Relaxed structures from a DFT study of vanadium (V, which isn't a vacancy) on Al's site in Al7BN8 (Cm)

They can include metastable forms and reference structures, such as a clean host or a free molecule. Learned potentials proposed many of the starting structures, and made any amorphous part.

A periodic cell (Al41B6N48V, charge +1, atomic moments summing to 0.9 μB), relaxed in r2SCAN:
96
Lattice="9.7657 0 0.0055 4.8829 -9.1373 0.0027 -0.0177 0 -10.5579" pbc="T T T"
Al 5.006 -6.067 -10.551
N 12.9 -6.098 -10.53
N 8.016 -3.045 -10.538
Al 9.892 -3.046 -10.536
N 3.151 -0.012 -10.541
Al 5.053 -0.008 -10.544
N 5.52 -7.629 -9.63
V 7.43 -7.619 -9.625
N 10.351 -7.584 -9.629
Al 12.249 -7.581 -9.639
Al 2.49 -4.605 -9.643
N 10.371 -4.594 -9.631
N 5.491 -4.539 -9.634
Al 7.364 -4.505 -9.63
Al 7.373 -1.558 -9.64
Al 2.475 -1.514 -9.631
N 5.488 -1.55 -9.632
N 10.367 -1.494 -9.627
Al 4.947 -4.58 -7.853
Al 9.838 -4.557 -7.85
Al 4.951 -1.517 -7.852
N 7.917 -7.766 -7.773
Al 4.949 -7.608 -7.827
Al 9.868 -7.625 -7.838
N 12.804 -7.502 -7.804
N 3.032 -4.703 -7.799
N 7.921 -4.452 -7.804
N 7.91 -1.66 -7.797
Al 9.824 -1.543 -7.846
N 3.028 -1.405 -7.795
N 5.542 -6.093 -6.991
Al 7.375 -6.066 -6.962
N 10.588 -6.09 -7.011
B 12.223 -6.084 -6.988
Al 2.496 -3.058 -6.975
N 5.703 -3.048 -7.014
B 7.33 -3.04 -6.989
N 10.423 -3.049 -6.989
B 2.436 -0.057 -6.97
N 0.819 -0.013 -7.011
N 5.54 -0.005 -6.992
Al 7.384 -0.011 -6.978
N 12.743 -6.096 -5.4
N 7.859 -3.05 -5.402
N 2.975 -0.015 -5.402
Al 4.875 -6.095 -5.272
N 8.021 -6.098 -5.253
Al 9.898 -6.094 -5.251
N 3.135 -3.052 -5.253
Al 5.011 -3.05 -5.255
Al 9.759 -3.048 -5.272
Al 0.122 -0.008 -5.252
Al 4.878 -0.008 -5.274
N 8.015 -0.005 -5.254
Al 12.258 -7.652 -4.367
N 5.496 -7.594 -4.36
Al 7.375 -7.591 -4.376
N 10.377 -7.645 -4.358
N 5.497 -4.598 -4.359
Al 7.376 -4.602 -4.371
Al 2.494 -4.541 -4.367
N 10.379 -4.546 -4.355
Al 2.493 -1.567 -4.363
N 10.379 -1.553 -4.351
N 5.497 -1.503 -4.357
Al 7.377 -1.496 -4.364
Al 4.951 -7.628 -2.586
Al 9.843 -7.603 -2.584
Al 4.954 -4.553 -2.586
Al 9.843 -4.58 -2.581
Al 4.961 -1.538 -2.582
Al 9.84 -1.515 -2.576
N 12.804 -7.747 -2.519
N 7.92 -7.488 -2.526
N 7.92 -4.702 -2.526
N 3.039 -4.443 -2.519
N 3.042 -1.651 -2.516
N 7.925 -1.396 -2.517
B 7.328 -6.09 -1.777
N 5.545 -9.135 -1.712
N 10.595 -9.136 -1.742
N 5.709 -6.091 -1.749
N 10.43 -6.093 -1.715
Al 12.274 -6.096 -1.704
B 2.455 -3.051 -1.721
N 5.546 -3.048 -1.714
Al 7.385 -3.047 -1.705
N 10.593 -3.046 -1.733
Al 2.496 -0.002 -1.73
B 7.345 -0.001 -1.735
N 7.867 -6.083 -0.151
N 12.752 -9.133 -0.107
N 2.987 -3.047 -0.116
Al 9.798 -6.08 -0.003
Al 4.887 -3.042 -0.001
Al 9.768 -0.013 -0.002

A periodic cell (Al41B6N48V, charge +2), relaxed in r2SCAN:
96
Lattice="9.7657 0 0.0055 4.8829 -9.1373 0.0027 -0.0177 0 -10.5579" pbc="T T T"
Al 9.762 -6.085 -10.551
N 12.9 -6.109 -10.506
N 8.01 -3.063 -10.537
Al 9.885 -3.053 -10.535
N 3.141 -0.007 -10.538
Al 5.015 -0.01 -10.541
Al 12.261 -7.656 -9.746
N 5.555 -7.65 -9.66
Al 7.47 -7.642 -9.658
Al 7.361 -1.581 -9.661
N 10.396 -7.588 -9.617
Al 2.468 -4.61 -9.632
N 10.365 -4.595 -9.615
N 5.466 -4.548 -9.62
Al 7.359 -4.543 -9.648
N 5.488 -1.551 -9.632
Al 2.49 -1.487 -9.645
N 10.366 -1.494 -9.627
N 13.067 -7.932 -8.041
V 5.02 -7.715 -7.922
Al 4.926 -4.56 -7.855
Al 9.792 -4.524 -7.86
Al 9.789 -1.578 -7.877
Al 4.97 -1.506 -7.858
N 7.942 -7.734 -7.791
Al 9.883 -7.603 -7.837
N 7.885 -4.474 -7.794
N 7.895 -1.746 -7.798
N 3.051 -1.365 -7.789
N 2.995 -4.667 -7.726
N 10.457 -9.122 -6.99
N 5.489 -6.15 -7.028
Al 7.39 -6.105 -6.98
N 10.612 -6.021 -6.967
N 5.683 -3.061 -7.004
B 7.321 -3.075 -6.993
N 10.413 -3.034 -6.979
Al 7.398 -0.134 -6.977
N 0.858 -0.021 -7.02
B 2.544 -0.009 -6.986
Al 2.482 -2.962 -6.947
B 12.075 -5.664 -6.752
N 7.871 -9.126 -5.409
N 12.71 -6.015 -5.4
N 7.848 -3.048 -5.397
Al 9.774 -9.128 -5.268
N 12.896 -9.127 -5.261
Al 4.85 -6.079 -5.259
N 7.988 -6.084 -5.256
Al 9.744 -3.035 -5.26
Al 4.993 -9.132 -5.221
Al 9.853 -6.072 -5.206
N 3.124 -3.021 -5.236
Al 5.001 -3.033 -5.243
N 5.481 -7.574 -4.371
Al 7.371 -7.576 -4.359
N 10.367 -7.623 -4.355
Al 12.235 -7.637 -4.37
N 5.481 -4.593 -4.365
Al 7.363 -4.592 -4.357
N 5.492 -1.487 -4.355
Al 7.369 -1.493 -4.359
N 10.381 -1.536 -4.356
Al 2.473 -4.47 -4.297
N 10.365 -4.526 -4.333
Al 2.496 -1.533 -4.347
Al 4.949 -7.619 -2.582
Al 9.842 -7.601 -2.567
Al 4.959 -4.551 -2.574
Al 9.826 -4.577 -2.555
Al 4.954 -1.533 -2.572
Al 9.841 -1.514 -2.576
N 12.804 -7.725 -2.539
N 7.922 -7.486 -2.522
N 7.912 -4.704 -2.519
N 3.043 -4.432 -2.491
N 3.038 -1.647 -2.51
N 7.924 -1.406 -2.534
N 5.552 -9.13 -1.727
Al 7.393 -9.134 -1.702
N 5.711 -6.092 -1.738
B 7.346 -6.092 -1.73
N 10.433 -6.089 -1.702
Al 12.272 -6.089 -1.697
Al 7.384 -3.051 -1.704
B 2.453 -3.042 -1.705
N 5.544 -3.045 -1.709
N 10.592 -3.041 -1.726
N 5.713 0 -1.742
B 7.339 -0.032 -1.746
N 7.872 -0.043 -0.184
N 7.876 -6.092 -0.118
N 2.977 -3.052 -0.092
Al 5.021 -6.064 -0.002
Al 4.875 -3.042 0.002
Al 9.756 -0.044 -0.036

A periodic cell (Al41B6N48V, atomic moments summing to 1.8 μB), relaxed in r2SCAN:
96
Lattice="9.7657 0 0.0055 4.8829 -9.1373 0.0027 -0.0177 0 -10.5579" pbc="T T T"
Al 4.866 -3.04 -10.553
N 12.889 -6.085 -10.533
N 8.011 -3.043 -10.532
Al 9.888 -3.048 -10.53
N 3.134 -0.009 -10.542
Al 5.008 -0.002 -10.538
N 5.515 -7.643 -9.733
Al 7.391 -7.646 -9.668
N 10.352 -7.587 -9.633
Al 12.24 -7.569 -9.64
Al 2.485 -4.597 -9.643
N 10.37 -4.596 -9.632
N 5.486 -4.54 -9.636
Al 7.367 -4.534 -9.644
Al 7.367 -1.556 -9.643
Al 2.488 -1.489 -9.64
N 5.491 -1.546 -9.633
N 10.368 -1.496 -9.628
V 5.016 -7.647 -7.855
Al 9.817 -7.623 -7.851
Al 4.936 -4.56 -7.859
Al 9.83 -4.567 -7.854
Al 4.958 -1.51 -7.855
N 7.878 -7.744 -7.8
N 12.722 -7.457 -7.79
N 3.025 -4.69 -7.802
N 7.917 -4.434 -7.802
N 7.915 -1.641 -7.796
Al 9.827 -1.571 -7.85
N 3.047 -1.408 -7.795
N 10.41 -9.133 -6.987
Al 12.254 -9.119 -6.971
Al 7.391 -6.077 -6.971
N 10.567 -6.09 -7.008
B 12.203 -6.102 -7.008
Al 2.497 -3.052 -6.979
N 10.422 -3.067 -6.985
N 5.707 -3.035 -7.012
B 7.332 -3.039 -6.996
N 0.87 -0.101 -6.961
B 2.468 -0.049 -6.974
N 5.551 -6.021 -6.949
N 12.736 -6.09 -5.384
N 7.864 -3.045 -5.396
N 2.993 -0.01 -5.388
Al 4.863 -6.081 -5.255
Al 9.762 -3.054 -5.27
N 3.137 -3.05 -5.254
Al 5.014 -3.042 -5.255
Al 4.885 -0.001 -5.268
N 12.903 -9.136 -5.247
N 8.022 -6.091 -5.245
Al 9.898 -6.093 -5.25
Al 0.126 -0.016 -5.23
N 5.497 -7.59 -4.358
Al 7.38 -7.585 -4.367
Al 12.259 -7.643 -4.358
Al 7.379 -4.599 -4.363
Al 2.494 -4.539 -4.364
Al 2.499 -1.563 -4.362
N 5.501 -1.497 -4.351
Al 7.379 -1.493 -4.364
N 10.38 -7.64 -4.348
N 5.499 -4.584 -4.348
N 10.38 -4.546 -4.348
N 10.382 -1.564 -4.341
Al 4.96 -7.625 -2.579
Al 9.839 -7.603 -2.573
Al 9.841 -4.581 -2.574
Al 4.958 -4.548 -2.577
Al 4.96 -1.532 -2.575
Al 9.841 -1.523 -2.573
N 12.808 -7.742 -2.514
N 7.922 -7.488 -2.519
N 7.924 -4.693 -2.518
N 3.041 -4.441 -2.519
N 3.044 -1.653 -2.52
N 7.925 -1.398 -2.516
N 10.596 -9.135 -1.734
B 12.223 -9.135 -1.715
N 5.711 -6.084 -1.749
B 7.342 -6.088 -1.724
N 10.43 -6.091 -1.713
Al 12.269 -6.091 -1.7
B 2.46 -3.049 -1.717
N 5.547 -3.041 -1.709
Al 7.387 -3.046 -1.699
N 10.594 -3.049 -1.727
N 0.667 -0.008 -1.734
Al 2.507 -0.004 -1.706
N 12.749 -9.136 -0.11
N 7.874 -6.083 -0.124
N 2.986 -3.043 -0.118
Al 5.014 -6.074 0.001
Al 9.77 -6.087 0.001
Al 9.762 -0.017 -0.023

A periodic cell (Al41B6N48V, charge -2, atomic moments summing to 1.8 μB), relaxed in r2SCAN:
96
Lattice="9.7657 0 0.0055 4.8829 -9.1373 0.0027 -0.0177 0 -10.5579" pbc="T T T"
Al 5.012 -6.081 -10.546
Al 9.777 -6.105 -10.545
N 12.9 -6.117 -10.519
Al 9.891 -3.053 -10.524
Al 4.886 -3.037 -10.546
N 8.013 -3.033 -10.527
N 3.154 -0.01 -10.529
Al 5.036 -0.005 -10.544
Al 9.699 -0.006 -10.479
N 5.558 -7.618 -9.732
Al 12.313 -7.667 -9.584
Al 7.408 -7.65 -9.63
N 10.394 -7.6 -9.64
Al 2.489 -4.617 -9.63
N 10.371 -4.602 -9.627
N 5.487 -4.539 -9.634
Al 7.371 -4.534 -9.636
Al 2.502 -1.496 -9.629
N 5.516 -1.546 -9.641
Al 7.421 -1.495 -9.603
N 10.405 -1.531 -9.644
V 4.764 -7.773 -7.929
Al 4.997 -1.52 -7.855
Al 9.743 -1.434 -7.885
N 7.956 -7.756 -7.785
Al 9.898 -7.605 -7.844
N 3.007 -4.618 -7.793
Al 4.923 -4.601 -7.847
N 7.893 -4.502 -7.799
Al 9.798 -4.517 -7.848
N 3.084 -1.394 -7.794
N 12.592 -7.263 -7.709
N 7.847 -1.832 -7.736
Al 12.357 -9.133 -7.123
N 5.523 -6.092 -6.977
Al 7.355 -6.138 -6.979
N 10.52 -6.015 -6.979
B 12.156 -6.004 -6.97
N 5.674 -3.081 -7
B 7.308 -3.104 -7.001
Al 2.47 -2.995 -6.982
N 10.392 -2.995 -7.005
B 2.497 -0.014 -6.985
N 5.588 -0.002 -7.006
N 0.933 -0.078 -6.941
N 12.732 -6.042 -5.351
N 7.859 -3.082 -5.372
N 3.033 -0.001 -5.365
Al 9.805 -9.135 -5.293
N 12.919 -9.134 -5.305
Al 4.867 -6.095 -5.278
Al 4.996 -3.054 -5.258
Al 9.755 -3.033 -5.283
Al 0.148 -0.004 -5.254
N 7.996 -6.099 -5.235
Al 9.867 -6.072 -5.241
N 3.118 -3.034 -5.243
Al 7.382 -7.595 -4.356
N 10.388 -7.627 -4.365
Al 12.271 -7.636 -4.409
Al 7.366 -4.607 -4.352
Al 2.501 -1.542 -4.356
N 5.507 -1.504 -4.367
Al 7.39 -1.497 -4.415
N 5.502 -7.592 -4.339
N 5.486 -4.592 -4.341
Al 2.485 -4.521 -4.344
N 10.369 -4.528 -4.338
N 10.388 -1.55 -4.332
N 12.805 -7.733 -2.564
Al 4.956 -7.639 -2.564
Al 9.842 -7.606 -2.588
Al 4.956 -4.555 -2.571
Al 9.839 -4.578 -2.565
Al 4.959 -1.534 -2.591
Al 9.837 -1.511 -2.563
N 7.922 -1.417 -2.572
N 7.925 -7.493 -2.509
N 7.924 -4.7 -2.506
N 3.04 -4.44 -2.501
N 3.043 -1.651 -2.511
N 5.694 -0.001 -1.772
B 7.34 -0.009 -1.764
N 5.715 -6.084 -1.745
B 7.352 -6.091 -1.708
N 10.435 -6.097 -1.717
Al 12.278 -6.114 -1.69
B 2.467 -3.056 -1.701
N 10.595 -3.051 -1.724
N 5.55 -3.04 -1.715
Al 7.393 -3.033 -1.698
N 0.653 -0.01 -1.69
Al 2.495 -0.004 -1.678
N 7.835 -0.016 -0.27
N 7.895 -6.086 -0.121
N 3.004 -3.057 -0.116

A periodic cell (Al41B6N48V, charge -2, atomic moments summing to 2.9 μB), relaxed in r2SCAN:
96
Lattice="9.7657 0 0.0055 4.8829 -9.1373 0.0027 -0.0177 0 -10.5579" pbc="T T T"
Al 4.875 -3.041 -10.552
Al 4.863 -9.116 -10.501
Al 5.028 -6.093 -10.537
N 12.904 -6.094 -10.527
N 8.016 -3.047 -10.536
Al 9.894 -3.047 -10.529
N 3.153 -0.013 -10.534
Al 5.021 -0.003 -10.538
N 5.593 -7.617 -9.754
N 10.373 -7.588 -9.656
Al 7.405 -7.647 -9.627
Al 12.268 -7.596 -9.615
Al 2.494 -4.604 -9.63
N 10.377 -4.595 -9.631
N 5.488 -4.532 -9.643
Al 7.368 -4.538 -9.639
Al 2.503 -1.494 -9.632
N 5.516 -1.548 -9.646
Al 7.399 -1.544 -9.633
N 10.396 -1.518 -9.642
V 4.721 -7.8 -7.868
Al 4.938 -4.602 -7.853
Al 9.802 -4.525 -7.853
Al 4.995 -1.52 -7.859
Al 9.812 -1.467 -7.861
N 7.983 -7.755 -7.79
Al 9.909 -7.612 -7.842
N 3.011 -4.648 -7.795
N 7.905 -4.461 -7.806
N 7.882 -1.729 -7.775
N 3.103 -1.42 -7.811
N 12.532 -7.335 -7.738
Al 12.315 -9.119 -7
N 5.549 -6.06 -6.991
Al 7.358 -6.131 -6.992
B 12.129 -6.054 -6.983
N 10.508 -6.018 -6.976
N 5.693 -3.059 -7.012
B 7.318 -3.067 -7.013
Al 2.484 -3.016 -6.99
N 10.405 -3.022 -7.001
B 2.503 -0.03 -6.988
N 5.567 -0.015 -6.983
N 0.987 -0.134 -6.943
N 12.714 -6.067 -5.365
N 7.858 -3.067 -5.386
N 3.044 -0.002 -5.355
Al 5.006 -9.106 -5.309
Al 4.86 -6.125 -5.323
Al 4.998 -3.059 -5.265
N 3.119 -3.034 -5.252
Al 9.758 -3.027 -5.282
Al 4.917 -0.005 -5.27
N 8 -6.101 -5.244
Al 9.865 -6.073 -5.236
N 7.997 -0.013 -5.23
Al 7.379 -7.595 -4.36
N 10.384 -7.627 -4.35
Al 12.263 -7.638 -4.367
N 5.475 -4.604 -4.359
Al 7.354 -4.612 -4.372
Al 2.489 -4.528 -4.359
Al 2.485 -1.538 -4.367
N 5.503 -1.519 -4.352
Al 7.381 -1.512 -4.367
N 5.502 -7.592 -4.342
N 10.372 -4.525 -4.344
N 10.369 -1.532 -4.347
Al 4.967 -7.634 -2.569
Al 9.843 -7.603 -2.577
Al 4.959 -4.558 -2.586
Al 9.84 -4.574 -2.575
Al 4.955 -1.537 -2.583
Al 9.84 -1.508 -2.574
N 12.812 -7.737 -2.521
N 7.929 -7.491 -2.508
N 7.925 -4.694 -2.522
N 3.042 -4.438 -2.512
N 3.04 -1.649 -2.517
N 7.924 -1.412 -2.525
N 5.705 -0.002 -1.75
N 5.715 -6.077 -1.748
B 7.347 -6.088 -1.713
N 10.438 -6.088 -1.717
Al 12.281 -6.097 -1.694
B 2.464 -3.048 -1.714
N 5.547 -3.045 -1.715
Al 7.39 -3.046 -1.701
N 10.594 -3.048 -1.729
N 0.655 -0.012 -1.704
Al 2.493 0 -1.684
B 7.344 -0.006 -1.72
N 7.853 -0.007 -0.173
N 7.896 -6.074 -0.129
N 2.995 -3.051 -0.124
Al 9.781 -6.088 0.004

A periodic cell (Al41B6N48V, charge -4, atomic moments summing to 1.8 μB), relaxed in r2SCAN:
96
Lattice="9.7657 0 0.0055 4.8829 -9.1373 0.0027 -0.0177 0 -10.5579" pbc="T T T"
Al 4.874 -3.037 -10.551
Al 4.987 -6.075 -10.545
Al 9.766 -6.117 -10.549
N 12.876 -6.138 -10.499
Al 9.864 -3.074 -10.523
N 7.988 -3.023 -10.509
Al 9.731 -0.014 -10.535
N 5.548 -7.624 -9.759
Al 7.404 -7.652 -9.706
Al 2.498 -1.506 -9.702
N 10.392 -1.539 -9.664
Al 12.317 -7.702 -9.571
N 10.396 -7.615 -9.641
Al 2.476 -4.639 -9.6
N 10.357 -4.616 -9.611
N 5.471 -4.538 -9.618
Al 7.356 -4.523 -9.608
N 5.519 -1.545 -9.641
Al 7.425 -1.47 -9.593
V 4.756 -7.769 -7.947
N 7.945 -7.743 -7.869
Al 4.982 -1.519 -7.86
Al 9.741 -1.457 -7.898
N 3.072 -1.42 -7.878
Al 9.883 -7.618 -7.849
N 3 -4.625 -7.762
Al 4.915 -4.602 -7.831
N 7.884 -4.505 -7.771
Al 9.789 -4.531 -7.833
N 12.586 -7.263 -7.69
N 7.849 -1.841 -7.725
Al 12.341 -9.136 -7.117
B 2.496 -0.016 -7.067
Al 7.357 -6.174 -6.964
N 5.522 -6.1 -6.977
N 10.51 -6.026 -6.971
N 5.668 -3.083 -6.994
B 7.316 -3.116 -6.979
Al 2.474 -2.973 -6.967
N 10.392 -3.005 -7.004
N 0.898 -0.084 -6.995
N 5.575 -0.01 -6.994
B 12.163 -6.004 -6.944
N 3.006 -0.007 -5.604
N 7.868 -3.1 -5.367
Al 4.885 -6.111 -5.265
N 12.74 -6.035 -5.345
Al 9.774 -3.032 -5.27
Al 0.172 -0.011 -5.266
Al 4.864 -0.004 -5.259
N 8.045 -0.003 -5.31
N 7.986 -6.155 -5.21
Al 9.854 -6.085 -5.231
Al 4.983 -3.054 -5.249
N 3.109 -2.989 -5.218
N 10.402 -7.622 -4.373
Al 12.275 -7.642 -4.401
N 5.522 -1.523 -4.375
Al 7.395 -1.504 -4.408
Al 7.45 -7.752 -4.27
N 5.522 -7.606 -4.347
N 5.48 -4.596 -4.338
Al 7.365 -4.637 -4.34
Al 2.485 -4.502 -4.33
N 10.364 -4.538 -4.332
N 10.408 -1.55 -4.342
Al 2.57 -1.397 -4.27
N 12.829 -7.752 -2.564
Al 9.743 -7.678 -2.612
Al 4.995 -7.634 -2.569
Al 9.816 -4.609 -2.556
Al 4.933 -4.538 -2.564
Al 4.857 -1.478 -2.615
Al 9.876 -1.531 -2.569
N 7.947 -1.412 -2.573
N 7.907 -4.63 -2.498
N 3.025 -4.524 -2.491
N 7.869 -7.274 -2.406
N 2.983 -1.886 -2.408
Al 2.577 -0.012 -1.899
N 5.732 -0.01 -1.759
B 7.36 -0.016 -1.776
Al 12.259 -6.168 -1.687
N 10.413 -6.145 -1.724
N 5.68 -6.043 -1.727
B 7.343 -6.018 -1.683
B 2.458 -3.139 -1.676
N 10.56 -3.107 -1.704
N 5.527 -3.007 -1.723
Al 7.372 -2.993 -1.697
N 0.693 -0.018 -1.721
N 7.864 -0.022 -0.283
N 7.886 -6.036 -0.082
N 2.993 -3.117 -0.076
N 3.167 -0.017 -0.065
Al 5.044 -0.011 -0.006

A periodic cell (Al41B6N48V, charge -4, atomic moments summing to 2.9 μB), relaxed in r2SCAN:
96
Lattice="9.7657 0 0.0055 4.8829 -9.1373 0.0027 -0.0177 0 -10.5579" pbc="T T T"
Al 9.877 -9.123 -10.533
Al 14.623 -9.126 -10.498
Al 5.007 -6.108 -10.534
N 12.882 -6.079 -10.515
Al 9.894 -3.046 -10.548
N 3.128 -0.019 -10.517
N 5.57 -7.627 -9.735
N 5.49 -4.54 -9.662
Al 7.375 -4.543 -9.706
Al 7.394 -1.55 -9.704
N 5.511 -1.539 -9.669
Al 7.385 -7.656 -9.6
N 10.355 -7.575 -9.643
Al 12.247 -7.572 -9.595
Al 2.493 -4.586 -9.626
N 10.38 -4.587 -9.628
Al 2.506 -1.507 -9.624
N 10.4 -1.527 -9.637
Al 4.941 -4.6 -7.868
N 7.907 -4.478 -7.881
N 7.873 -1.719 -7.858
Al 4.997 -1.522 -7.876
Al 9.806 -1.468 -7.859
V 4.733 -7.815 -7.832
N 7.979 -7.756 -7.765
Al 9.903 -7.611 -7.83
N 3.011 -4.648 -7.792
Al 9.797 -4.517 -7.849
N 3.108 -1.425 -7.808
N 12.535 -7.348 -7.73
N 5.672 -3.059 -7.054
B 7.326 -3.065 -7.078
Al 7.369 -6.099 -6.98
B 12.139 -6.064 -6.97
N 5.559 -6.045 -6.992
N 10.511 -6.021 -6.972
Al 2.476 -3.016 -6.974
N 10.397 -3.021 -6.978
B 2.513 -0.024 -6.964
N 5.571 -0.021 -6.987
Al 7.442 -0.015 -6.992
N 1 -0.143 -6.929
N 7.827 -3.071 -5.599
N 7.947 -9.132 -5.35
N 12.731 -6.078 -5.367
Al 5.002 -9.11 -5.3
Al 4.887 -6.116 -5.315
Al 5.032 -3.061 -5.273
Al 4.945 -0.019 -5.258
N 8.001 -6.063 -5.224
Al 9.863 -6.072 -5.228
N 3.137 -3.034 -5.248
Al 9.701 -3.026 -5.225
N 7.992 -0.061 -5.208
Al 12.272 -7.661 -4.355
N 5.5 -4.6 -4.361
Al 2.504 -4.531 -4.352
N 10.4 -4.544 -4.353
Al 2.499 -1.536 -4.354
N 5.529 -1.528 -4.352
N 10.397 -1.511 -4.351
N 5.504 -7.594 -4.336
Al 7.384 -7.576 -4.348
N 10.388 -7.628 -4.347
Al 7.423 -4.487 -4.3
Al 7.451 -1.641 -4.281
Al 4.945 -7.661 -2.561
Al 9.822 -7.575 -2.57
Al 5.002 -4.569 -2.584
Al 9.736 -4.494 -2.606
Al 9.737 -1.578 -2.6
Al 4.998 -1.525 -2.579
N 12.798 -7.659 -2.511
N 7.915 -7.567 -2.501
N 3.073 -4.423 -2.509
N 3.07 -1.661 -2.509
N 7.86 -4.915 -2.426
N 7.854 -1.178 -2.415
Al 7.48 -3.045 -1.909
N 10.554 -9.088 -1.724
B 12.215 -9.07 -1.687
B 7.332 -6.162 -1.695
N 5.68 -6.128 -1.728
N 10.413 -6.041 -1.728
Al 12.258 -6.045 -1.695
B 2.485 -3.046 -1.72
N 5.59 -3.046 -1.735
N 10.649 -3.048 -1.712
N 0.631 -0.056 -1.71
Al 2.472 -0.045 -1.682
N 12.727 -9.085 -0.111
N 7.886 -6.128 -0.091
N 3.028 -3.049 -0.11
N 8.039 -3.048 -0.064
Al 9.768 -6.077 -0.004
Al 4.926 -3.043 -0.025

A periodic cell (Al41B6N48V, charge -3, atomic moments summing to 1.4 μB), relaxed in r2SCAN:
96
Lattice="9.7657 0 0.0055 4.8829 -9.1373 0.0027 -0.0177 0 -10.5579" pbc="T T T"
Al 4.997 -6.081 -10.545
Al 9.768 -6.114 -10.546
N 12.886 -6.131 -10.508
Al 9.877 -3.066 -10.524
Al 4.877 -3.04 -10.548
N 7.999 -3.031 -10.518
Al 9.715 -0.014 -10.51
Al 7.403 -7.653 -9.673
N 5.549 -7.625 -9.747
Al 2.497 -1.504 -9.67
N 10.395 -1.538 -9.654
Al 12.312 -7.688 -9.578
N 10.392 -7.612 -9.641
Al 2.48 -4.632 -9.614
N 10.362 -4.612 -9.619
N 5.477 -4.541 -9.626
Al 7.361 -4.531 -9.621
N 5.515 -1.548 -9.642
Al 7.421 -1.486 -9.599
V 4.759 -7.776 -7.939
Al 4.986 -1.524 -7.859
Al 9.742 -1.451 -7.891
N 7.948 -7.75 -7.835
Al 9.886 -7.613 -7.848
N 3.001 -4.628 -7.775
Al 4.916 -4.604 -7.84
N 7.886 -4.504 -7.783
Al 9.791 -4.529 -7.841
N 3.074 -1.411 -7.842
N 12.589 -7.268 -7.7
N 7.847 -1.838 -7.732
Al 7.463 -0.001 -7.124
Al 7.352 -6.159 -6.975
N 5.518 -6.1 -6.979
N 10.513 -6.025 -6.974
B 12.161 -6.007 -6.957
N 5.668 -3.085 -6.997
B 7.313 -3.111 -6.989
Al 2.47 -2.987 -6.976
N 10.39 -3.006 -7.005
N 0.911 -0.084 -6.97
B 2.495 -0.02 -7.024
N 5.58 -0.009 -7.006
N 3.019 -0.008 -5.508
N 7.861 -3.093 -5.371
Al 4.875 -6.107 -5.273
N 12.734 -6.043 -5.349
Al 4.984 -3.057 -5.255
Al 9.764 -3.036 -5.277
Al 0.155 -0.011 -5.262
Al 4.895 -0.005 -5.285
N 8.037 -0.003 -5.309
N 7.986 -6.134 -5.224
Al 9.855 -6.082 -5.237
N 3.107 -3.012 -5.23
N 10.388 -7.629 -4.369
Al 12.269 -7.642 -4.405
N 5.508 -1.516 -4.372
Al 7.388 -1.504 -4.412
Al 7.412 -7.678 -4.314
N 5.509 -7.603 -4.344
N 5.48 -4.596 -4.342
Al 7.363 -4.626 -4.347
Al 2.483 -4.515 -4.337
N 10.363 -4.537 -4.337
N 10.395 -1.552 -4.338
Al 2.532 -1.472 -4.313
N 12.814 -7.749 -2.564
Al 4.972 -7.639 -2.567
Al 9.796 -7.638 -2.597
Al 4.943 -4.552 -2.568
Al 9.826 -4.596 -2.561
Al 4.911 -1.516 -2.601
Al 9.853 -1.525 -2.567
N 7.931 -1.416 -2.573
N 7.914 -4.663 -2.504
N 3.032 -4.49 -2.497
N 7.898 -7.363 -2.448
N 3.014 -1.795 -2.448
Al 2.534 -0.011 -1.797
N 5.707 -0.01 -1.765
B 7.35 -0.016 -1.771
N 5.695 -6.066 -1.735
B 7.35 -6.059 -1.698
N 10.425 -6.121 -1.718
Al 12.269 -6.145 -1.688
B 2.464 -3.098 -1.69
N 10.575 -3.083 -1.715
N 5.539 -3.03 -1.718
Al 7.382 -3.016 -1.697
N 0.671 -0.017 -1.709
N 7.848 -0.021 -0.278
N 7.887 -6.061 -0.1
N 2.996 -3.093 -0.094
N 3.163 -0.017 -0.026
Al 5.043 -0.011 0.004
